Relaxed surfaces of HgAl2Te4 (I-4)

Miller indices refer to the conventional cell with roughly a = 6.1 Å, c = 11.8 Å. A slab's termination, or an adsorbate's site, needn't be the most stable one. Unless it was free, the lattice is the bulk crystal's, which may come from another functional.

A (101) slab (6 Al, 3 Hg and 12 Te atoms), relaxed in r2SCAN with the first 7 atoms held:
21
Lattice="6.2293 0 0 -3.1146 6.7114 0 0 0 29.3845" pbc="T T F"
Te 1.512 6.056 12.648
Hg 3.115 3.821 13.396
Te 1.414 1.631 14.059
Al 0 6.454 14.776
Te -1.512 4.478 15.66
Al 0 2.375 16.155
Te 4.815 0.228 16.737
Te 4.416 2.197 7.003
Hg 5.851 0.407 8.423
Te 1.424 4.563 8.526
Al 3.167 2.68 9.168
Te 1.695 0.714 10.251
Al -0.011 5.237 10.6
Te -1.436 3.132 11.244
Te 1.452 3.175 18.234
Hg 3.152 1.038 18.841
Te -1.606 5.432 19.527
Al -0.002 3.485 20.406
Al 2.71 5.947 21.124
Te 4.661 1.537 21.292
Te 1.512 4.133 22.416

A (100) slab (8 Al, 4 Hg and 16 Te atoms), relaxed in r2SCAN:
28
Lattice="6.2293 0 0 0 11.8899 0 0 0 27.0046" pbc="T T F"
Te 4.322 1.354 6.969
Te 1.587 4.493 7.25
Al 3.147 2.918 8.61
Hg 5.97 0.731 8.974
Al 0.404 5.461 9.235
Te 1.5 7.597 10.208
Te 4.706 4.249 10.376
Te 4.622 10.278 10.374
Te 1.735 1.694 10.567
Al 3.143 11.796 11.905
Hg 3.105 5.992 11.996
Al 6.207 8.919 11.95
Te 4.608 1.604 13.338
Te 1.406 4.293 13.544
Te 1.708 10.238 13.46
Te 4.736 7.549 13.667
Hg 0.01 0.048 15.008
Al 3.137 2.974 15.054
Al 6.201 5.851 15.1
Te 1.38 7.639 16.438
Te 4.721 4.333 16.631
Te 4.638 10.194 16.629
Te 1.614 1.652 16.797
Al 2.711 11.406 17.77
Hg 3.374 6.676 18.031
Al 6.197 8.863 18.395
Te 1.528 10.438 19.755
Te 5.021 7.299 20.035

A (101) slab (6 Al, 3 Hg and 12 Te atoms), relaxed in r2SCAN with the first 9 atoms held:
21
Lattice="6.2293 0 0 -3.1146 6.7114 0 0 0 30.1512" pbc="T T F"
Hg 3.115 3.821 11.985
Te 1.414 1.631 12.648
Al 0 6.454 13.365
Te -1.512 4.478 14.249
Al 0 2.375 14.744
Te 4.815 0.228 15.326
Te 1.512 3.165 16.755
Hg 3.115 0.93 17.503
Te -1.7 5.451 18.166
Te 1.596 4.635 7.269
Te 1.545 0.513 8.4
Al 2.738 2.735 8.489
Al -0.009 5.31 9.185
Te -1.333 3.077 9.904
Te 1.502 6.052 11.272
Al -0.019 3.512 18.827
Te 4.687 1.586 19.809
Al 3.158 6.236 20.284
Te 1.739 3.992 20.814
Hg -0.146 5.436 22.003
Te 0.922 0.196 22.649

A (110) slab (8 Al, 4 Hg and 16 Te atoms), relaxed in r2SCAN with the first 14 atoms held:
28
Lattice="7.399 0 0 -2.1544 7.0783 0 0 0 29.8789" pbc="T T F"
Te 3.893 2.512 11.535
Al -1.077 3.539 11.668
Te -0.802 6.162 11.802
Te 2.701 6.388 13.802
Al 0 0 13.871
Te -0.08 2.634 13.939
Hg 2.622 3.539 13.871
Te -0.884 6.051 15.94
Al 3.699 0 16.073
Te 3.975 2.623 16.207
Te 0.079 2.849 18.207
Hg 0 0 18.275
Al 2.622 3.539 18.275
Te 2.542 6.173 18.344
Te -0.794 5.994 6.959
Te 3.806 2.65 7.318
Al 3.289 0.218 7.878
Hg 0.158 0.042 9.159
Te 0.094 2.876 9.415
Al 2.647 3.576 9.425
Te 2.714 6.205 9.65
Te 3.901 2.474 20.369
Al -1.071 3.56 20.466
Te -0.803 6.196 20.714
Hg 2.639 4.081 22.187
Al 6.992 0.172 22.265
Te -0.028 2.703 22.742
Te 2.881 6.376 23.566

A (102) slab (10 Al, 5 Hg and 20 Te atoms), relaxed in r2SCAN with the first 7 atoms held:
35
Lattice="6.2293 0 0 0 17.2217 0 0 0 23.2034" pbc="T T F"
Te 1.7 3.735 11.431
Te 1.414 12.28 11.494
Al 3.115 5.956 11.568
Al 3.115 10.261 11.568
Hg 3.115 14.566 11.568
Te 1.512 16.924 11.575
Te 1.603 8.106 11.773
Te 1.862 12.692 6.61
Te 1.369 8.54 6.806
Te 1.133 4.078 7.036
Te 1.539 16.823 7.247
Al 2.61 10.504 7.741
Al 2.848 14.672 7.802
Hg 2.867 2.281 7.956
Hg 0.272 8.019 9.249
Al 0.023 3.97 9.343
Te 4.503 5.935 9.321
Te 4.926 14.496 9.309
Te 4.558 10.505 9.414
Al 0.023 16.781 9.392
Te 4.817 1.728 9.759
Te 4.606 1.42 13.555
Te 4.787 10.106 13.579
Hg 6.188 3.753 13.66
Te 4.691 6.137 13.712
Al 0.018 16.496 13.742
Al 0.029 12.331 13.793
Te 4.644 14.453 13.963
Al 2.688 1.456 15.224
Hg 2.632 10.078 15.446
Al 2.82 5.894 15.474
Te 1.483 16.586 15.89
Te 1.232 12.333 16.023
Te 1.628 3.651 16.102
Te 1.875 7.746 16.781
